Relaxed point defects in ZnHgAs2P2 (P21/c)

Each is one defect in a periodic cell, named by the atoms that it adds and removes. Nearby atoms may have rearranged, and its site needn't be the most stable one. Unless it was free, the lattice is the bulk crystal's, which may come from another functional.

One interstitial As atom (As17Hg8P16Zn8, charge +1), loosely relaxed in r2SCAN:
49
Lattice="1.6996 7.5341 -7.8363 -1.6996 7.5341 7.8363 7.744 0 7.8797" pbc="T T T"
Zn 1.559 5.495 -4.755
P 1.716 9.453 -4.77
As 2.977 7.522 -4.38
As 3.829 7.934 -2.141
Hg 6.213 6.965 -1.6
P 0.873 1.853 -0.878
Zn 0.644 5.607 -0.851
Zn 0.75 13.272 -0.859
P 0.795 9.422 -0.832
P 1.961 7.606 -0.69
As 2.18 11.271 -0.588
As 2.219 3.73 -0.526
P 7.343 7.393 0.655
As 2.325 6.702 1.404
As 2.993 3.203 1.719
As 2.94 11.189 1.723
Hg 4.019 8.931 1.931
Hg 5.208 4.408 2.269
As 5.722 7.066 2.283
Hg 5.384 12.042 2.345
Zn -0.224 5.385 3.041
P -0.042 9.512 3.001
P 1.354 3.622 3.31
As 1.065 7.514 3.356
P 1.311 11.177 3.354
P 6.291 3.845 4.54
As 6.508 7.48 4.538
P 6.326 11.386 4.615
P 7.681 5.498 4.814
Zn 7.838 9.552 4.8
Hg 2.483 2.982 5.546
As 2.147 7.926 5.593
Hg 2.499 10.502 5.601
As 4.648 4.247 6.122
Hg 4.477 6.935 6.197
As 4.659 11.81 6.161
P 0.471 7.641 7.187
As 5.446 3.69 8.353
As 5.481 11.312 8.391
P 5.512 7.36 8.484
Zn 7.009 1.775 8.716
P 6.758 5.576 8.709
Zn 6.876 9.295 8.691
P 6.889 13.161 8.726
Hg 1.475 8.081 9.5
As 3.843 7.123 10.069
As 4.717 7.51 12.295
Zn 6.103 9.547 12.631
P 5.959 5.562 12.667

One interstitial As atom (As17Hg8P16Zn8, charge +3), loosely relaxed in r2SCAN:
49
Lattice="1.6996 7.5341 -7.8363 -1.6996 7.5341 7.8363 7.744 0 7.8797" pbc="T T T"
Zn 1.538 5.608 -4.767
P 1.721 9.481 -4.741
As 3 7.569 -4.39
As 3.865 7.985 -2.171
Hg 6.259 7.238 -1.614
Zn 0.752 5.85 -0.86
P 0.854 1.795 -0.818
P 0.86 9.367 -0.848
Zn 0.695 13.22 -0.816
P 2.212 7.669 -0.58
As 2.181 11.28 -0.622
As 2.274 3.623 -0.4
P 7.234 7.429 0.684
As 3.04 10.85 1.572
Hg 3.298 8.203 1.672
As 3.008 3.268 1.906
As 5.557 7.093 2.243
Hg 5.292 11.973 2.295
Hg 5.243 4.501 2.38
P 1.291 11.267 3.023
Zn -0.06 5.571 3.125
P 0.025 9.491 3.091
P 1.316 3.66 3.416
As 1.371 7.661 3.464
As 6.43 7.518 4.462
P 6.372 3.871 4.615
P 6.421 11.41 4.577
P 7.708 5.586 4.832
Zn 7.843 9.525 4.826
Hg 2.774 11.35 4.886
Hg 2.5 3.071 5.608
As 2.114 7.807 5.83
As 4.727 4.227 6.207
Hg 4.594 6.877 6.233
As 4.873 11.944 6.226
As 2.731 9.837 7.179
P 0.387 7.577 7.348
As 5.56 3.766 8.439
P 5.584 7.388 8.52
As 5.509 11.294 8.484
Zn 6.988 9.283 8.735
P 6.83 13.216 8.741
Zn 6.966 1.785 8.773
P 6.921 5.649 8.77
Hg 1.578 8.124 9.601
As 3.896 7.052 10.088
As 4.756 7.543 12.292
P 6.02 5.617 12.679
Zn 6.142 9.576 12.67

One interstitial As atom (As17Hg8P16Zn8, charge -1), loosely relaxed in r2SCAN:
49
Lattice="1.6996 7.5341 -7.8363 -1.6996 7.5341 7.8363 7.744 0 7.8797" pbc="T T T"
As 2.461 7.511 -5.389
Zn 1.408 5.349 -4.759
P 1.593 9.572 -4.832
As 4.324 6.84 -4.007
As 4.013 8.071 -2.001
Hg 6.315 7.073 -1.436
P 0.881 9.377 -0.861
P 0.867 1.853 -0.831
Zn 0.775 5.733 -0.825
Zn 0.735 13.304 -0.784
As 2.215 3.748 -0.609
P 2.179 7.644 -0.565
As 2.185 11.3 -0.517
P 7.336 7.347 0.791
As 2.965 3.531 1.693
Hg 3.219 8.193 1.703
As 2.993 10.863 1.74
As 5.562 7.098 2.247
Hg 5.348 4.445 2.34
Hg 5.231 12.091 2.295
P -0.01 9.466 3.025
Zn -0.15 5.521 3.076
P 1.299 3.669 3.301
P 1.322 11.166 3.327
As 1.267 7.541 3.399
As 6.393 7.541 4.478
P 6.365 3.879 4.623
P 6.338 11.448 4.563
Zn 7.812 9.576 4.821
P 7.657 5.615 4.865
Hg 2.406 3.145 5.542
Hg 2.552 10.44 5.509
As 2.05 7.89 5.682
As 4.645 4.302 6.123
As 4.632 11.859 6.081
Hg 4.443 6.996 6.213
P 0.464 7.673 7.429
As 5.428 3.79 8.34
As 5.404 11.216 8.292
P 5.635 7.377 8.454
Zn 6.891 1.872 8.653
P 6.868 5.61 8.712
Zn 6.971 9.3 8.682
P 6.776 13.006 8.729
Hg 1.802 8.599 9.726
As 3.963 7.161 10.045
As 4.771 7.534 12.323
P 6.007 5.601 12.688
Zn 6.175 9.547 12.656

One interstitial As atom (As17Hg8P16Zn8, charge -3), relaxed in r2SCAN:
49
Lattice="1.6996 7.5341 -7.8363 -1.6996 7.5341 7.8363 7.744 0 7.8797" pbc="T T T"
Zn 1.497 5.508 -4.802
P 1.505 9.385 -4.754
As 2.865 7.53 -4.543
As 3.587 7.491 -2.146
Hg 4.585 9.831 -1.744
Hg 6.193 7.042 -1.647
P 0.899 1.992 -0.875
Zn 0.673 5.773 -0.931
P 0.824 9.445 -0.899
Zn 0.842 13.351 -0.904
As 2.282 3.881 -0.811
As 2.293 11.28 -0.768
P 2.003 7.682 -0.413
P 7.375 7.456 0.598
As 2.771 4.776 1.394
Hg 3.385 8.479 1.708
As 2.909 11.061 1.65
Hg 5.365 4.527 1.916
As 5.633 7.194 2.131
Hg 5.256 12.054 2.264
Zn -0.044 5.487 3.033
P 0.003 9.479 3.006
As 3.076 3.167 3.153
As 1.326 7.583 3.246
P 1.292 11.216 3.312
P 0.911 3.486 3.95
P 6.336 3.921 4.429
As 6.23 7.515 4.462
P 6.4 11.504 4.502
P 7.595 5.66 4.751
Zn 7.637 9.479 4.805
Hg 2.618 10.482 5.455
As 2.075 7.923 5.592
As 4.722 11.881 6.038
As 4.677 4.162 6.099
Hg 4.306 6.8 6.227
P 0.495 7.776 7.306
As 5.6 11.301 8.26
As 5.495 3.753 8.385
P 5.57 7.348 8.426
Zn 7.029 1.853 8.686
P 6.859 5.601 8.706
Zn 6.969 9.284 8.69
P 6.923 13.197 8.663
Hg 1.465 8.452 9.582
As 3.844 7.177 9.973
As 4.699 7.603 12.217
P 6.007 5.719 12.59
Zn 6.128 9.616 12.598

One interstitial As atom (As17Hg8P16Zn8, charge +2, atomic moments summing to 0.6 μB), loosely relaxed in r2SCAN:
49
Lattice="1.6996 7.5341 -7.8363 -1.6996 7.5341 7.8363 7.744 0 7.8797" pbc="T T T"
P 1.708 9.429 -4.765
Zn 1.557 5.504 -4.732
As 2.986 7.515 -4.37
As 3.844 7.96 -2.129
Hg 6.2 6.938 -1.6
P 0.861 1.829 -0.891
Zn 0.669 5.624 -0.844
P 0.786 9.421 -0.826
Zn 0.727 13.279 -0.848
P 1.98 7.63 -0.718
As 2.156 11.282 -0.602
As 2.2 3.712 -0.544
P 7.303 7.386 0.659
As 2.479 6.749 1.399
As 2.976 3.198 1.703
As 2.918 11.26 1.708
Hg 4.13 9.063 1.932
Hg 5.228 4.321 2.278
As 5.671 7.052 2.277
Hg 5.426 12.01 2.342
P -0.036 9.49 2.996
Zn -0.24 5.367 3.075
P 1.341 3.606 3.299
P 1.294 11.172 3.346
As 1.066 7.496 3.373
As 6.455 7.487 4.541
P 6.308 3.849 4.555
P 6.327 11.381 4.627
P 7.66 5.531 4.824
Zn 7.822 9.538 4.799
Hg 2.447 3.04 5.55
As 2.169 7.952 5.571
Hg 2.476 10.553 5.576
As 4.659 4.213 6.142
Hg 4.453 6.882 6.208
As 4.655 11.795 6.171
P 0.476 7.629 7.148
As 5.504 3.691 8.354
As 5.49 11.306 8.399
P 5.507 7.354 8.477
Zn 7.013 1.74 8.72
P 6.79 5.598 8.728
Zn 6.865 9.285 8.696
P 6.872 13.172 8.747
Hg 1.484 8.078 9.476
As 3.832 7.092 10.054
As 4.684 7.509 12.285
Zn 6.093 9.528 12.623
P 5.937 5.573 12.68

One interstitial P atom (As16Hg8P17Zn8, charge +1), loosely relaxed in r2SCAN:
49
Lattice="1.6996 7.5341 -7.8363 -1.6996 7.5341 7.8363 7.744 0 7.8797" pbc="T T T"
Zn 1.574 5.52 -4.751
P 1.667 9.439 -4.767
As 2.974 7.539 -4.408
As 3.807 7.716 -2.135
Hg 6.277 6.908 -1.579
P 0.86 1.879 -0.909
Zn 0.711 5.76 -0.873
P 0.862 9.396 -0.895
Zn 0.788 13.275 -0.87
As 2.218 3.783 -0.725
P 2.111 7.644 -0.565
As 2.261 11.26 -0.556
P 7.279 7.407 0.69
As 3.081 3.224 1.449
Hg 3.296 8.22 1.679
As 2.974 10.853 1.731
Hg 5.338 4.299 2.195
As 5.54 6.995 2.189
Hg 5.241 11.966 2.296
P 2.305 4.686 3.003
P -0.018 9.519 3.047
Zn -0.163 5.607 3.081
P 1.344 11.204 3.318
As 1.28 7.623 3.386
P 0.886 3.565 4.104
As 6.336 7.484 4.43
P 6.329 3.866 4.561
P 6.361 11.415 4.564
P 7.649 5.591 4.795
Zn 7.738 9.483 4.783
Hg 2.512 10.555 5.5
As 2.15 7.952 5.632
Hg 2.793 2.615 6.02
As 4.708 11.772 6.146
As 4.71 4.276 6.18
Hg 4.473 6.976 6.232
P 0.457 7.675 7.193
As 5.529 3.765 8.412
As 5.608 11.299 8.353
P 5.553 7.391 8.495
Zn 7.008 1.809 8.68
P 6.866 5.646 8.729
Zn 7 9.291 8.7
P 6.906 13.205 8.719
Hg 1.49 8.024 9.489
As 3.847 7.072 10.047
As 4.679 7.544 12.268
Zn 6.097 9.567 12.604
P 5.956 5.631 12.653

One interstitial P atom (As16Hg8P17Zn8, charge +3), loosely relaxed in r2SCAN:
49
Lattice="1.6996 7.5341 -7.8363 -1.6996 7.5341 7.8363 7.744 0 7.8797" pbc="T T T"
P 1.743 9.523 -4.85
Zn 1.641 5.508 -4.765
As 3.005 7.593 -4.452
As 3.857 8.036 -2.233
Hg 6.138 6.939 -1.729
P 0.829 9.472 -0.936
Zn 0.808 13.327 -0.867
P 0.903 1.894 -0.828
Zn 0.747 5.797 -0.846
P 2.13 7.725 -0.716
As 2.209 3.814 -0.558
As 2.209 11.308 -0.53
P 7.303 7.373 0.527
P 4.145 5.626 1.099
Hg 3.039 8.121 1.603
As 3.028 10.782 1.697
As 3.019 3.546 1.758
As 5.605 7.274 2.135
Hg 5.258 12.044 2.274
Hg 5.763 3.929 2.395
P 0.021 9.468 3.038
Zn -0.182 5.541 3.069
P 1.297 3.739 3.344
P 1.364 11.157 3.286
As 1.253 7.538 3.46
As 6.401 7.464 4.464
P 6.359 11.454 4.527
P 6.461 3.836 4.714
Zn 7.802 9.579 4.711
P 7.744 5.601 4.81
Hg 2.452 3.107 5.542
Hg 2.479 10.601 5.536
As 2.175 8.005 5.648
As 4.685 11.818 6.073
As 4.688 4.253 6.153
Hg 4.439 6.893 6.212
P 0.505 7.697 7.226
As 5.681 11.273 8.215
As 5.509 3.772 8.373
P 5.565 7.393 8.438
Zn 6.955 1.796 8.681
P 6.859 5.657 8.714
Zn 7.027 9.219 8.696
P 6.889 13.189 8.725
Hg 1.553 7.926 9.499
As 3.921 7.132 10.045
As 4.721 7.551 12.287
P 5.981 5.631 12.665
Zn 6.199 9.493 12.668

One interstitial P atom (As16Hg8P17Zn8, charge -1), loosely relaxed in r2SCAN:
49
Lattice="1.6996 7.5341 -7.8363 -1.6996 7.5341 7.8363 7.744 0 7.8797" pbc="T T T"
P 1.6 9.426 -4.762
Zn 1.591 5.515 -4.746
As 2.964 7.55 -4.453
As 3.786 7.697 -2.175
Hg 6.182 6.818 -1.517
P 0.866 1.885 -0.881
P 0.865 9.416 -0.944
Zn 0.777 13.273 -0.902
Zn 0.749 5.796 -0.831
As 2.277 11.286 -0.838
As 2.201 3.793 -0.551
P 2.14 7.694 -0.563
P 7.28 7.392 0.684
As 3.218 3.169 1.611
As 2.924 10.946 1.607
Hg 3.341 8.351 1.707
Hg 5.47 4.281 2.216
As 5.541 6.986 2.195
Hg 5.213 11.922 2.308
P 0.017 9.448 3.037
Zn -0.352 5.666 3.106
P 1.34 11.18 3.3
As 1.314 7.528 3.37
P 2.614 4.248 3.513
P 0.584 3.718 3.993
As 6.302 7.483 4.448
P 6.423 3.919 4.609
P 6.341 11.486 4.573
P 7.705 5.659 4.831
Zn 7.676 9.503 4.767
Hg 2.997 2.49 5.459
As 2.144 7.96 5.615
Hg 2.393 10.595 5.551
As 4.769 4.202 6.228
Hg 4.41 6.857 6.207
As 4.69 11.714 6.162
P 0.457 7.665 7.182
As 5.676 11.301 8.346
As 5.585 3.796 8.467
P 5.52 7.431 8.465
Zn 7.001 1.792 8.692
P 6.857 5.724 8.742
Zn 7.036 9.292 8.683
P 6.942 13.215 8.726
Hg 1.522 8.038 9.444
As 3.832 7.07 10.037
As 4.514 7.659 12.299
Zn 6.135 9.568 12.619
P 5.821 5.791 12.68

One interstitial P atom (As16Hg8P17Zn8, charge -3), loosely relaxed in r2SCAN:
49
Lattice="1.6996 7.5341 -7.8363 -1.6996 7.5341 7.8363 7.744 0 7.8797" pbc="T T T"
Zn 1.594 5.448 -4.761
P 1.673 9.473 -4.844
As 2.961 7.551 -4.464
As 3.795 8.031 -2.255
Hg 6.087 6.849 -1.599
P 1.857 7.713 -1.02
P 0.764 9.581 -0.971
P 0.862 1.776 -0.839
Zn 0.688 13.301 -0.815
Zn 0.752 5.593 -0.678
As 2.176 11.37 -0.559
As 2.221 3.652 -0.483
P 7.247 7.336 0.653
P 2.54 6.993 0.872
As 3.013 10.651 1.646
As 3.006 3.303 1.781
Hg 5.056 12.108 2.246
Hg 5.259 4.56 2.306
As 5.584 7.156 2.281
P 0.066 9.402 2.909
Zn -0.137 5.613 3.045
As 1.462 7.5 2.958
P 1.376 11.141 3.248
P 1.269 3.669 3.273
Hg 4.176 9.108 3.726
P 6.413 3.751 4.534
As 6.602 7.361 4.518
P 6.357 11.5 4.49
Zn 7.752 9.59 4.696
P 7.799 5.4 4.894
Hg 2.408 3.135 5.531
As 1.879 7.627 5.65
Hg 2.365 10.304 5.617
As 4.726 4.194 6.074
Hg 4.371 6.914 6.137
As 4.647 11.741 6.087
P 0.427 7.585 7.433
As 5.387 3.718 8.381
P 5.531 7.358 8.425
As 5.443 11.286 8.35
Zn 6.912 9.309 8.631
Zn 6.901 1.765 8.653
P 6.74 5.57 8.733
P 6.82 13.134 8.737
Hg 1.557 8.216 9.625
As 3.882 7.147 10.049
As 4.69 7.523 12.315
Zn 6.258 9.42 12.584
P 5.992 5.642 12.669

One interstitial P atom (As16Hg8P17Zn8, charge +2, atomic moments summing to 0.6 μB), loosely relaxed in r2SCAN:
49
Lattice="1.6996 7.5341 -7.8363 -1.6996 7.5341 7.8363 7.744 0 7.8797" pbc="T T T"
Zn 1.631 5.521 -4.769
P 1.751 9.535 -4.843
As 3.008 7.599 -4.451
As 3.879 8.038 -2.236
Hg 6.16 6.936 -1.686
P 0.842 9.435 -0.955
Zn 0.792 13.328 -0.872
P 0.884 1.862 -0.823
Zn 0.755 5.783 -0.846
P 2.143 7.71 -0.74
As 2.203 3.783 -0.571
As 2.188 11.312 -0.564
P 7.265 7.375 0.59
P 4.069 5.582 1.065
Hg 2.997 8.166 1.604
As 3.046 3.495 1.735
As 3.015 10.827 1.673
As 5.542 7.255 2.156
Hg 5.245 12.046 2.264
Hg 5.802 3.901 2.374
P 0.021 9.501 3.041
Zn -0.167 5.537 3.068
P 1.332 3.74 3.327
P 1.381 11.193 3.28
As 1.245 7.557 3.452
As 6.414 7.458 4.459
P 6.337 11.452 4.522
P 6.438 3.835 4.719
Zn 7.795 9.584 4.705
P 7.736 5.591 4.812
Hg 2.476 10.607 5.537
Hg 2.44 3.118 5.566
As 2.181 8.008 5.642
As 4.695 11.809 6.104
As 4.687 4.255 6.173
Hg 4.46 6.905 6.207
P 0.515 7.686 7.216
As 5.715 11.271 8.243
As 5.513 3.781 8.396
P 5.575 7.403 8.448
Zn 6.948 1.786 8.691
P 6.869 5.667 8.716
Zn 7.057 9.225 8.689
P 6.912 13.222 8.72
Hg 1.555 7.938 9.492
As 3.923 7.132 10.052
As 4.73 7.543 12.295
P 5.983 5.616 12.652
Zn 6.199 9.506 12.669

One interstitial P atom (As16Hg8P17Zn8, charge -2, atomic moments summing to 0.5 μB), loosely relaxed in r2SCAN:
49
Lattice="1.6996 7.5341 -7.8363 -1.6996 7.5341 7.8363 7.744 0 7.8797" pbc="T T T"
Zn 1.615 5.438 -4.838
P 1.682 9.47 -4.831
As 2.952 7.539 -4.462
As 3.763 7.929 -2.218
Hg 6.132 6.903 -1.631
Zn 0.655 5.623 -0.872
P 0.765 9.487 -0.921
Zn 0.707 13.275 -0.869
P 0.837 1.824 -0.85
P 1.907 7.641 -0.778
As 2.176 11.311 -0.558
As 2.174 3.718 -0.479
P 7.276 7.35 0.625
P 2.594 7.077 1.139
As 3.019 10.606 1.643
As 3.004 3.282 1.763
Hg 5.225 4.609 2.244
As 5.597 7.194 2.236
Hg 5.088 12.055 2.207
Zn -0.14 5.541 3.01
P 0.038 9.446 2.956
As 1.351 7.516 3.157
P 1.402 11.147 3.249
P 1.304 3.648 3.292
Hg 4.192 9.124 3.777
P 6.346 3.752 4.49
As 6.609 7.362 4.464
P 6.346 11.452 4.5
Zn 7.783 9.558 4.731
P 7.769 5.38 4.766
Hg 2.416 3.023 5.554
Hg 2.364 10.458 5.643
As 1.977 7.786 5.707
As 4.696 4.198 6.066
Hg 4.448 6.906 6.132
As 4.668 11.78 6.097
P 0.4 7.613 7.378
As 5.415 3.727 8.355
P 5.53 7.365 8.434
As 5.448 11.296 8.352
Zn 6.908 1.768 8.67
P 6.773 5.587 8.688
Zn 6.899 9.311 8.666
P 6.839 13.137 8.683
Hg 1.53 8.178 9.583
As 3.861 7.104 10.026
As 4.699 7.504 12.274
P 5.986 5.608 12.626
Zn 6.191 9.461 12.59

Hg in place of one As atom (As15Hg9P16Zn8, charge +1), relaxed in r2SCAN:
48
Lattice="1.6996 7.5341 -7.8363 -1.6996 7.5341 7.8363 7.744 0 7.8797" pbc="T T T"
Zn 1.591 5.513 -4.756
P 1.618 9.405 -4.753
As 2.984 7.545 -4.406
As 3.895 8.021 -2.204
Hg 6.148 6.875 -1.616
P 0.918 9.413 -0.869
Zn 0.8 13.336 -0.881
P 0.88 1.936 -0.817
Zn 0.786 5.777 -0.845
As 2.185 3.769 -0.618
P 2.227 7.68 -0.637
As 2.207 11.317 -0.508
P 7.246 7.397 0.637
Hg 3.341 8.095 1.654
As 3.044 10.789 1.727
Hg 3.046 3.614 1.891
As 5.589 6.93 2.207
Hg 5.56 4.189 2.275
Hg 5.243 12.048 2.305
Zn -0.183 5.556 3.098
P 0.063 9.409 3.065
P 1.334 11.162 3.266
P 1.074 3.617 3.392
As 1.355 7.508 3.41
As 6.358 7.515 4.444
P 6.465 3.89 4.645
P 6.365 11.452 4.566
P 7.71 5.65 4.831
Zn 7.734 9.533 4.839
Hg 2.429 3.148 5.52
As 2.199 8.01 5.632
Hg 2.463 10.658 5.551
As 4.724 4.225 6.138
Hg 4.465 6.875 6.196
As 4.737 11.764 6.18
P 0.487 7.709 7.167
As 5.515 3.797 8.399
As 5.728 11.317 8.358
P 5.567 7.414 8.451
Zn 6.894 1.794 8.709
P 6.872 5.678 8.723
Zn 7.028 9.27 8.704
P 6.948 13.269 8.712
Hg 1.497 7.808 9.475
As 3.918 7.147 10.06
As 4.676 7.563 12.327
Zn 6.143 9.531 12.629
P 5.965 5.656 12.664

Hg in place of one As atom (As15Hg9P16Zn8, charge -1), loosely relaxed in r2SCAN:
48
Lattice="1.6996 7.5341 -7.8363 -1.6996 7.5341 7.8363 7.744 0 7.8797" pbc="T T T"
Zn 1.589 5.535 -4.719
P 1.668 9.497 -4.72
As 2.975 7.595 -4.372
As 3.885 8.036 -2.156
Hg 6.182 6.937 -1.604
P 0.808 1.886 -0.876
As 2.115 3.8 -0.878
Zn 0.742 5.832 -0.85
P 0.878 9.43 -0.847
Zn 0.761 13.345 -0.848
P 2.195 7.706 -0.599
As 2.192 11.341 -0.527
P 7.264 7.443 0.658
Hg 2.899 3.805 1.526
Hg 3.326 8.164 1.665
As 3.023 10.848 1.697
As 5.572 7.001 2.204
Hg 5.268 12.027 2.297
Hg 5.327 4.275 2.367
Zn -0.11 5.536 3.145
P 0.051 9.484 3.065
P 1.383 11.205 3.28
P 1.273 3.659 3.411
As 1.339 7.566 3.416
As 6.34 7.586 4.439
P 6.448 3.937 4.631
P 6.364 11.473 4.585
P 7.676 5.729 4.835
Zn 7.785 9.573 4.835
Hg 2.519 10.634 5.507
Hg 2.438 3.157 5.581
As 2.196 8.014 5.647
As 4.747 4.224 6.179
Hg 4.485 6.884 6.212
As 4.733 11.801 6.196
P 0.463 7.727 7.188
As 5.56 3.804 8.435
As 5.621 11.344 8.42
P 5.574 7.424 8.479
Zn 7.002 9.326 8.725
P 6.909 13.267 8.749
Zn 6.991 1.803 8.761
P 6.895 5.703 8.768
Hg 1.467 7.851 9.486
As 3.886 7.143 10.051
As 4.679 7.589 12.299
Zn 6.145 9.571 12.628
P 5.973 5.674 12.67

Hg in place of one As atom (As15Hg9P16Zn8, charge -3), relaxed in r2SCAN:
48
Lattice="1.6996 7.5341 -7.8363 -1.6996 7.5341 7.8363 7.744 0 7.8797" pbc="T T T"
P 1.607 9.844 -4.869
Zn 1.497 5.253 -4.815
Hg 2.474 7.497 -4.516
As 3.804 7.724 -2.192
Hg 6.194 7.11 -1.499
P 0.898 1.922 -0.887
Zn 0.809 5.784 -0.863
P 0.943 9.428 -0.863
Zn 0.81 13.274 -0.849
As 2.253 3.793 -0.482
P 2.208 7.683 -0.501
As 2.304 11.302 -0.527
P 7.388 7.384 0.701
As 3.033 3.162 1.755
Hg 3.309 8.209 1.768
As 3.064 10.87 1.755
As 5.648 7.08 2.219
Hg 5.218 4.438 2.275
Hg 5.268 12.244 2.267
Zn -0.095 5.485 3.049
P 0.065 9.435 3.024
P 1.371 11.14 3.313
P 1.459 3.762 3.362
As 1.33 7.509 3.408
As 6.478 7.516 4.46
P 6.322 11.436 4.55
P 6.362 3.901 4.565
P 7.727 5.57 4.802
Zn 7.863 9.614 4.784
Hg 2.562 2.738 5.614
As 2.136 7.997 5.646
Hg 2.471 10.649 5.595
As 4.643 4.25 6.094
As 4.682 11.867 6.128
Hg 4.477 6.926 6.17
P 0.467 7.697 7.217
As 5.458 3.793 8.334
As 5.502 11.281 8.343
P 5.692 7.375 8.417
Zn 6.989 1.876 8.668
P 6.916 5.607 8.679
Zn 7.024 9.318 8.665
P 6.894 13.091 8.709
Hg 1.389 7.803 9.725
As 3.982 7.309 10.06
As 4.795 7.514 12.372
Zn 6.166 9.578 12.604
P 6.029 5.559 12.661

Hg in place of one As atom (As15Hg9P16Zn8, charge +2, atomic moments summing to 0.6 μB), relaxed in r2SCAN:
48
Lattice="1.6996 7.5341 -7.8363 -1.6996 7.5341 7.8363 7.744 0 7.8797" pbc="T T T"
Zn 1.578 5.496 -4.755
P 1.698 9.435 -4.756
As 2.981 7.53 -4.388
As 3.883 7.972 -2.175
Hg 6.187 6.919 -1.613
Zn 0.765 5.772 -0.857
P 0.908 9.429 -0.878
Zn 0.778 13.315 -0.862
P 0.923 1.956 -0.823
As 2.244 3.801 -0.736
P 2.19 7.676 -0.633
As 2.209 11.315 -0.498
P 7.264 7.402 0.649
Hg 3.281 8.1 1.653
As 3.047 10.791 1.732
Hg 2.933 3.656 1.774
As 5.575 7.018 2.204
Hg 5.562 4.311 2.301
Hg 5.225 12.092 2.29
Zn -0.156 5.535 3.105
P 0.055 9.416 3.059
P 1.333 11.158 3.263
As 1.331 7.506 3.411
P 1.159 3.632 3.51
As 6.36 7.524 4.453
P 6.375 11.446 4.545
P 6.422 3.875 4.658
P 7.685 5.638 4.818
Zn 7.752 9.531 4.808
Hg 2.537 10.587 5.487
Hg 2.483 3.06 5.639
As 2.188 7.978 5.633
As 4.724 11.796 6.123
As 4.714 4.24 6.177
Hg 4.47 6.89 6.226
P 0.477 7.7 7.172
As 5.645 11.282 8.31
As 5.516 3.784 8.423
P 5.592 7.395 8.465
Zn 6.931 1.798 8.714
P 6.885 5.647 8.734
Zn 7.01 9.271 8.699
P 6.897 13.215 8.721
Hg 1.482 7.779 9.483
As 3.924 7.174 10.058
As 4.702 7.553 12.321
Zn 6.141 9.534 12.628
P 5.975 5.641 12.665

Hg in place of one As atom (As15Hg9P16Zn8, charge -2, atomic moments summing to 0.5 μB), relaxed in r2SCAN:
48
Lattice="1.6996 7.5341 -7.8363 -1.6996 7.5341 7.8363 7.744 0 7.8797" pbc="T T T"
Zn 1.545 5.275 -4.814
P 1.607 9.816 -4.849
Hg 2.619 7.496 -4.607
As 3.854 7.813 -2.221
Hg 6.179 7.112 -1.465
P 0.88 1.895 -0.87
P 0.925 9.398 -0.859
Zn 0.806 5.781 -0.849
Zn 0.775 13.241 -0.836
P 2.232 7.672 -0.557
As 2.236 3.77 -0.487
As 2.27 11.283 -0.513
P 7.37 7.38 0.725
Hg 3.287 8.16 1.732
As 3.057 10.837 1.746
As 3.009 3.263 1.776
As 5.631 7.07 2.235
Hg 5.28 4.417 2.282
Hg 5.29 12.104 2.275
P 0.06 9.441 3.037
Zn -0.126 5.514 3.059
P 1.385 11.133 3.32
P 1.406 3.78 3.377
As 1.313 7.518 3.413
As 6.492 7.516 4.463
P 6.382 3.895 4.574
P 6.316 11.425 4.58
P 7.75 5.573 4.807
Zn 7.859 9.605 4.798
Hg 2.539 2.832 5.624
As 2.151 7.98 5.647
Hg 2.483 10.62 5.601
As 4.664 4.27 6.092
As 4.664 11.877 6.138
Hg 4.503 6.937 6.167
P 0.449 7.667 7.198
As 5.485 3.794 8.324
As 5.501 11.271 8.337
P 5.622 7.387 8.457
Zn 6.979 1.858 8.691
P 6.893 5.641 8.696
Zn 7.01 9.305 8.69
P 6.88 13.091 8.727
Hg 1.521 8.05 9.494
As 3.933 7.191 10.087
As 4.756 7.517 12.37
Zn 6.161 9.558 12.612
P 6.005 5.569 12.669

Hg in place of one P atom (As16Hg9P15Zn8, charge +1), relaxed in r2SCAN:
48
Lattice="1.6996 7.5341 -7.8363 -1.6996 7.5341 7.8363 7.744 0 7.8797" pbc="T T T"
Zn 1.514 5.398 -4.756
Hg 1.943 9.472 -4.717
As 3.12 7.184 -4.357
As 3.877 7.998 -2.22
Hg 6.175 6.943 -1.625
P 0.904 9.407 -0.86
P 0.901 1.934 -0.845
Zn 0.758 5.798 -0.84
Zn 0.752 13.338 -0.849
P 2.211 7.68 -0.619
As 2.232 3.82 -0.512
As 2.195 11.333 -0.535
P 7.243 7.39 0.678
As 3.031 3.362 1.743
Hg 3.266 8.16 1.681
As 3.02 10.831 1.699
As 5.55 7.044 2.22
Hg 5.355 4.382 2.296
Hg 5.163 12.149 2.269
Zn -0.192 5.676 3.036
P 0.04 9.49 3.051
P 1.509 4.113 3.283
P 1.374 11.183 3.297
As 1.309 7.6 3.411
As 6.357 7.486 4.466
P 6.319 11.498 4.52
P 6.366 3.887 4.6
P 7.685 5.612 4.838
Zn 7.54 9.545 4.973
Hg 2.366 3.165 5.493
Hg 2.47 10.626 5.573
As 2.151 8.01 5.651
As 4.694 4.187 6.165
Hg 4.39 6.827 6.217
As 4.698 11.816 6.153
P 0.477 7.705 7.23
Zn 6.809 1.807 8.445
As 5.482 3.846 8.444
P 5.523 7.448 8.444
As 5.568 11.317 8.366
P 6.845 5.738 8.709
Zn 6.987 9.312 8.713
P 6.882 13.211 8.737
Hg 1.456 8.132 9.549
As 3.864 7.196 10.063
As 4.725 7.561 12.311
Zn 6.149 9.582 12.63
P 6 5.64 12.653
